Relaxed structures: Fdd2 PdF4(110) on I-42d CuInSe2(101)

2 cells of PdF4(110) on 2 of CuInSe2(101), with [001] along [010]; the film is strained by +3.6% and −1.0% in the plane and −0.8% along its normal. The learned potential PET-MAD placed the film on the substrate, for up to three pairs of terminations. DFT then relaxed up to 6 Å on each side of the interface, with the rest of the substrate held and the rest of the film rigid, and the same atoms of each slab alone.

The interface (20 Cu, 112 F, 20 In, 28 Pd and 40 Se atoms), relaxed in r2SCAN+rVV10:
220
Lattice="5.7861 0 0 0 12.9748 0 0 0 61.44" pbc="T T F"
Se 1.609 2.059 6.629
Se 4.502 8.546 6.629
Cu 0.001 0.68 7.403
Cu 2.894 7.167 7.403
Cu 0.295 3.376 7.997
Cu 3.188 9.863 7.997
Se 1.304 5.729 8.177
Se 4.197 12.217 8.177
In 2.775 1.387 8.821
In 5.669 7.874 8.821
Se 4.431 3.284 9.635
Se 1.538 9.772 9.635
In 2.871 5.309 10.225
In 5.764 11.796 10.225
Se 1.455 0.802 11.027
Se 4.348 7.289 11.027
Cu 0 2.654 11.519
Cu 2.893 9.141 11.519
Se 1.272 4.598 12.166
Se 4.165 11.085 12.166
Cu 2.893 0.055 12.813
Cu 0 6.542 12.813
Se 4.34 1.922 13.305
Se 1.446 8.409 13.305
In 2.893 3.944 14.108
In 0 10.431 14.108
Se 4.514 5.888 14.756
Se 1.621 12.376 14.756
In 0 1.345 15.403
In 2.893 7.833 15.403
Se 1.446 3.368 16.207
Se 4.34 9.855 16.207
Cu 0 5.234 16.698
Cu 2.893 11.721 16.698
Se 4.165 0.691 17.345
Se 1.272 7.178 17.345
Cu 2.893 2.635 17.992
Cu 0 9.123 17.992
Se 4.34 4.502 18.483
Se 1.446 10.989 18.483
In 0 0.037 19.287
In 2.893 6.524 19.287
Se 1.621 1.981 19.934
Se 4.514 8.469 19.934
In 0 3.926 20.582
In 2.893 10.413 20.582
Se 1.446 5.948 21.386
Se 4.34 12.435 21.386
Cu 2.893 1.327 21.877
Cu 0 7.814 21.877
Se 4.165 3.271 22.524
Se 1.272 9.759 22.524
Cu 2.893 5.216 23.171
Cu 0 11.703 23.171
Se 1.446 0.595 23.662
Se 4.34 7.082 23.662
In 0 2.617 24.466
In 2.893 9.104 24.466
Se 1.621 4.561 25.113
Se 4.514 11.049 25.113
In 2.893 0.018 25.761
In 0 6.506 25.761
Se 4.323 2.091 26.544
Se 1.38 8.57 26.493
Cu 5.7 10.394 27.075
Cu 2.858 3.996 27.152
Se 1.385 12.174 27.631
Se 4.208 5.868 27.752
Cu 0.206 1.224 28.052
Cu 2.811 7.764 28.223
Se 4.18 9.667 28.708
Se 1.766 2.783 28.931
Se 4.811 0.225 29.84
In 2.782 11.553 29.949
Se 1.362 7.494 30.073
In 5.318 5.764 30.363
F 3.605 4.499 30.52
In 3.9 2.417 30.749
Se 0.687 3.516 31.049
F 4.035 7.424 31.014
In 5.419 9.184 31.06
F 2.513 0.958 31.626
Se 0.807 11.373 31.657
F 3.651 10.366 31.765
F 5.149 5.672 32.511
F 2.265 5.941 32.679
F 4.335 2.373 32.837
Pd 2.047 4.015 33.056
Pd 3.79 7.105 33.121
F 5.247 8.422 33.06
F 2.327 8.51 33.114
F 4.529 12.625 33.099
Pd 2.282 10.462 33.407
Pd 3.174 0.894 33.495
F 1.718 2.171 33.715
F 2.055 12.388 33.926
F 3.235 4.305 34.482
F 3.686 10.158 34.67
F 0.677 10.433 34.678
F 0.415 4.21 34.755
F 0.405 0.644 35.25
F 3.599 7.044 35.171
F 0.444 7.062 35.234
F 3.474 0.799 35.399
F 1.893 2.658 36.418
F 4.883 2.636 36.509
F 1.943 9.031 36.493
F 4.952 9.09 36.503
Pd 0.598 3.96 36.617
Pd 4.994 7.164 36.613
Pd 0.686 10.372 36.624
Pd 4.997 0.718 36.652
F 1.995 11.677 36.706
F 4.982 11.746 36.736
F 1.882 5.277 36.754
F 4.875 5.253 36.805
F 0.51 0.804 37.947
F 0.51 7.291 37.947
F 3.482 0.804 37.952
F 3.482 7.291 37.952
F 0.589 3.68 38.557
F 3.397 3.685 38.557
F 0.589 10.168 38.557
F 3.397 10.172 38.557
F 2.031 5.734 39.708
F 4.865 5.78 39.701
F 2.031 12.222 39.708
F 4.865 12.268 39.701
Pd 3.541 0.562 39.879
Pd 2.102 3.806 39.879
Pd 3.541 7.05 39.879
Pd 2.102 10.294 39.879
F 2.029 1.877 40.045
F 2.029 8.365 40.045
F 4.86 1.836 40.053
F 4.86 8.324 40.053
F 0.589 3.929 41.201
F 3.403 3.93 41.195
F 0.589 10.417 41.201
F 3.403 10.417 41.195
F 0.504 0.323 41.806
F 3.482 0.319 41.806
F 0.504 6.811 41.806
F 3.482 6.806 41.806
F 1.972 2.419 42.95
F 1.972 8.906 42.95
F 4.924 2.373 42.957
F 4.924 8.86 42.957
Pd 4.995 0.445 43.128
Pd 0.648 3.688 43.128
Pd 4.995 6.932 43.128
Pd 0.648 10.175 43.128
F 1.967 4.962 43.302
F 4.922 5.003 43.294
F 1.967 11.449 43.302
F 4.922 11.491 43.294
F 0.51 0.568 44.444
F 3.482 0.567 44.45
F 0.51 7.055 44.444
F 3.482 7.055 44.45
F 0.589 3.444 45.055
F 3.397 3.449 45.055
F 0.589 9.932 45.055
F 3.397 9.936 45.055
F 2.031 5.498 46.206
F 4.865 5.544 46.198
F 2.031 11.986 46.206
F 4.865 12.031 46.198
Pd 3.541 0.326 46.377
Pd 2.102 3.57 46.376
Pd 3.541 6.814 46.377
Pd 2.102 10.058 46.376
F 2.029 1.641 46.543
F 2.029 8.129 46.543
F 4.86 1.6 46.551
F 4.86 8.087 46.551
F 0.589 3.693 47.698
F 3.403 3.693 47.693
F 0.589 10.18 47.698
F 3.403 10.181 47.693
F 0.504 0.087 48.303
F 3.482 0.082 48.303
F 0.504 6.574 48.303
F 3.482 6.57 48.303
F 1.961 2.14 49.444
F 1.961 8.628 49.444
F 4.94 2.135 49.474
F 4.94 8.622 49.474
Pd 5.004 0.205 49.629
Pd 0.676 3.451 49.624
Pd 5.004 6.692 49.629
Pd 0.676 9.939 49.624
F 1.96 4.762 49.793
F 4.943 4.765 49.805
F 1.96 11.249 49.793
F 4.943 11.252 49.805
F 0.5 0.33 50.946
F 0.5 6.817 50.946
F 3.538 0.312 50.975
F 3.538 6.799 50.975
F 0.648 3.226 51.554
F 3.407 3.186 51.565
F 0.648 9.713 51.554
F 3.407 9.673 51.565
F 2.075 5.247 52.765
F 4.878 5.255 52.808
F 2.075 11.734 52.765
F 4.878 11.743 52.808
Pd 2.133 3.319 52.899
Pd 2.133 9.806 52.899
Pd 3.592 0.081 52.958
Pd 3.592 6.568 52.958
F 2.055 1.395 53.079
F 4.87 1.396 53.12
F 2.055 7.882 53.079
F 4.87 7.883 53.12
F 3.286 3.404 54.325
F 3.286 9.891 54.325
F 3.515 6.368 54.789
F 3.515 12.856 54.789

The strained slab of Fdd2 PdF4(110) alone (112 F and 28 Pd atoms), relaxed in r2SCAN+rVV10:
140
Lattice="5.7861 0 0 0 12.9748 0 0 0 38.4" pbc="T T F"
F 3.503 0.995 7.542
F 3.502 7.482 7.542
F 3.27 3.939 7.996
F 3.269 10.426 7.996
F 2.072 5.96 9.25
F 4.876 5.959 9.192
F 2.072 12.447 9.25
F 4.876 12.446 9.192
Pd 3.598 0.792 9.377
Pd 2.152 4.039 9.447
Pd 3.597 7.28 9.377
Pd 2.152 10.526 9.447
F 4.877 2.121 9.508
F 4.877 8.608 9.508
F 2.086 2.113 9.582
F 2.085 8.601 9.582
F 0.666 4.145 10.783
F 3.408 4.188 10.771
F 0.666 10.633 10.783
F 3.408 10.675 10.771
F 0.515 0.533 11.371
F 3.563 0.55 11.36
F 0.515 7.021 11.371
F 3.563 7.038 11.36
F 1.985 2.597 12.525
F 4.973 2.59 12.52
F 1.985 9.084 12.525
F 4.973 9.078 12.52
Pd 5.026 0.662 12.701
Pd 0.696 3.904 12.714
Pd 5.026 7.149 12.701
Pd 0.696 10.391 12.714
F 1.979 5.219 12.89
F 4.966 5.219 12.867
F 1.979 11.706 12.89
F 4.966 11.706 12.867
F 0.536 0.786 14.02
F 3.508 0.785 14.025
F 0.536 7.273 14.02
F 3.508 7.273 14.025
F 0.615 3.662 14.63
F 3.423 3.667 14.63
F 0.615 10.15 14.63
F 3.423 10.154 14.63
F 2.057 5.716 15.781
F 4.891 5.762 15.774
F 2.057 12.204 15.781
F 4.891 12.249 15.774
Pd 3.567 0.544 15.952
Pd 2.128 3.788 15.952
Pd 3.567 7.032 15.952
Pd 2.128 10.276 15.952
F 4.886 1.818 16.127
F 2.055 1.859 16.119
F 2.055 8.347 16.119
F 4.886 8.305 16.127
F 0.615 3.911 17.274
F 3.429 3.911 17.269
F 0.615 10.398 17.274
F 3.429 10.399 17.269
F 0.53 0.305 17.879
F 3.508 0.3 17.879
F 0.53 6.793 17.879
F 3.508 6.788 17.879
F 1.998 2.4 19.023
F 4.95 2.354 19.03
F 4.95 8.842 19.03
F 1.998 8.888 19.023
Pd 5.021 0.426 19.201
Pd 0.673 3.67 19.201
Pd 5.021 6.914 19.201
Pd 0.673 10.157 19.201
F 1.993 4.944 19.375
F 4.948 4.985 19.367
F 1.993 11.431 19.375
F 4.948 11.472 19.367
F 0.536 0.55 20.517
F 3.508 0.549 20.523
F 0.536 7.037 20.517
F 3.508 7.037 20.523
F 0.615 3.426 21.128
F 3.423 3.431 21.128
F 0.615 9.913 21.128
F 3.423 9.918 21.128
F 2.057 5.48 22.279
F 4.891 5.526 22.271
F 2.057 11.967 22.279
F 4.891 12.013 22.271
Pd 3.567 0.308 22.45
Pd 2.128 3.552 22.449
Pd 3.567 6.795 22.45
Pd 2.128 10.039 22.449
F 2.055 1.623 22.616
F 4.886 1.582 22.624
F 2.055 8.111 22.616
F 4.886 8.069 22.624
F 0.615 3.675 23.771
F 3.429 3.675 23.766
F 0.615 10.162 23.771
F 3.429 10.162 23.766
F 0.53 0.069 24.376
F 3.508 0.064 24.377
F 0.53 6.556 24.376
F 3.508 6.552 24.377
F 1.986 2.122 25.517
F 4.966 2.117 25.547
F 1.986 8.61 25.517
F 4.966 8.604 25.547
Pd 5.03 0.187 25.702
Pd 0.702 3.433 25.697
Pd 5.03 6.674 25.702
Pd 0.702 9.92 25.697
F 1.985 4.744 25.866
F 4.968 4.747 25.878
F 1.985 11.231 25.866
F 4.968 11.234 25.878
F 0.526 0.311 27.019
F 3.564 0.294 27.048
F 0.526 6.799 27.019
F 3.564 6.781 27.048
F 0.674 3.208 27.627
F 3.433 3.168 27.638
F 0.674 9.695 27.627
F 3.433 9.655 27.638
F 2.1 5.229 28.838
F 2.1 11.716 28.838
F 4.904 5.237 28.881
F 4.904 11.724 28.881
Pd 3.618 0.062 29.031
Pd 2.159 3.301 28.972
Pd 3.618 6.55 29.031
Pd 2.159 9.788 28.972
F 2.08 1.377 29.152
F 4.896 1.378 29.193
F 2.08 7.864 29.152
F 4.896 7.865 29.193
F 3.312 3.386 30.398
F 3.312 9.873 30.398
F 3.541 6.35 30.863
F 3.541 12.838 30.863
